Relaxed structures from a DFT study of the aqueous cleavage of the Sn-O bond of Sn(CH3)(OH)2-OSn(OH)2CH3 (a cluster model of a tin-oxo resist) by HBr; 3 further explicit waters, its parts already together

They can include metastable forms and fragments. Learned potentials proposed many of the starting structures.

The reactants' complex (1 Br, 2 C, 17 H, 8 O and 2 Sn atoms, singlet), relaxed in B3LYP-D4 in a continuum of water:
30
pbc="F F F"
C -3.665 0.548 -1.275
Sn -1.606 1.038 -1.365
O -1.196 2.929 -0.73
O -0.745 0.909 -3.161
O -0.466 0.007 -0.097
Sn 1.286 0.507 0.716
C 1.78 -0.05 2.696
O 2.307 1.643 -0.568
O 2.244 -1.287 -0.198
Br 2.37 -0.362 -3.29
O 1 -3.499 0.439
O 0.405 2.53 1.313
O -1.431 -2.345 0.71
H -4.177 1.08 -2.088
H -3.757 -0.539 -1.394
H -4.04 0.87 -0.295
H -0.78 3.466 -1.425
H 0.172 0.555 -3.117
H 1.517 -1.11 2.808
H 1.207 0.579 3.388
H 2.86 0.099 2.826
H 2.436 1.167 -1.416
H 1.79 -2.164 0.03
H 2.289 -1.218 -1.186
H 1.319 -3.849 1.285
H 0.081 -3.163 0.618
H -0.225 2.826 0.582
H -0.114 2.512 2.135
H -1.745 -2.242 1.621
H -1.118 -1.439 0.437

The products' complex (1 Br, 2 C, 17 H, 8 O and 2 Sn atoms, singlet), relaxed in B3LYP-D4 in a continuum of water:
30
pbc="F F F"
C 2.4 -3.075 -2.167
Sn 0.877 -2.051 -1.107
O -0.676 -3.158 -0.534
O 0.171 -0.489 -2.145
O 1.493 -1.155 0.612
Sn -1.32 1.756 1.082
C -0.893 3.829 1.334
O 0.85 1.392 0.632
O -1.071 0.309 2.477
Br -3.937 1.721 1.597
O -1.64 0.892 -0.719
O -2.085 -2.042 1.555
O 1.566 1.824 -1.919
H 1.962 -3.476 -3.091
H 3.195 -2.352 -2.395
H 2.778 -3.885 -1.529
H -1.171 -2.736 0.213
H -0.551 -0.028 -1.638
H -0.26 4.134 0.49
H -1.836 4.388 1.351
H -0.352 3.937 2.284
H 1.139 1.69 -0.277
H -0.133 0.182 2.693
H -2.132 -2.648 2.309
H -2.586 0.769 -0.895
H 1.122 -1.597 1.394
H 1.1 0.417 0.664
H -1.699 -1.204 1.919
H 2.519 1.717 -2.058
H 1.167 0.94 -2.134

An intermediate (1 Br, 2 C, 17 H, 8 O and 2 Sn atoms, singlet), relaxed in B3LYP-D4 in a continuum of water:
30
pbc="F F F"
C -0.081 2.303 -2.597
Sn -0.388 0.678 -1.268
O -1.85 0.589 0.109
O 0.395 -1.163 -1.43
O 1.085 1.157 0.219
Sn 1.592 0.113 2.055
C 2.956 1.6 2.747
O -0.405 0.177 2.399
O 2.057 -1.359 0.742
Br 1.888 -1.63 4.103
O -1.97 -0.21 -2.716
O -3.394 -1.47 -0.848
O -1.272 -3.238 -0.892
H -1.058 2.755 -2.813
H 0.374 1.906 -3.514
H 0.587 3.023 -2.107
H -1.424 0.443 0.991
H 1.059 -1.297 -0.707
H 3.956 1.148 2.766
H 2.644 1.893 3.758
H 2.919 2.452 2.057
H -0.669 -0.437 3.103
H 2.16 -2.214 1.189
H 1.302 2.103 0.248
H -2.479 0.458 -3.204
H -2.634 -0.733 -2.177
H -2.967 -0.759 -0.309
H -2.75 -2.216 -0.785
H -0.987 -3.583 -0.032
H -0.646 -2.49 -1.088

A reactant or product on its own (1 Br, 1 C, 5 H, 2 O and 1 Sn atoms, singlet), relaxed in B3LYP-D4 in a continuum of water:
10
pbc="F F F"
C -0.683 0.914 -1.377
Sn 0.237 -0.047 0.276
O 1.037 -1.82 -0.202
O -1.05 -0.364 1.778
Br 2.159 1.237 1.345
H -1.475 0.247 -1.743
H -1.097 1.866 -1.02
H 0.086 1.078 -2.142
H 1.435 -2.268 0.563
H -0.648 -0.844 2.522
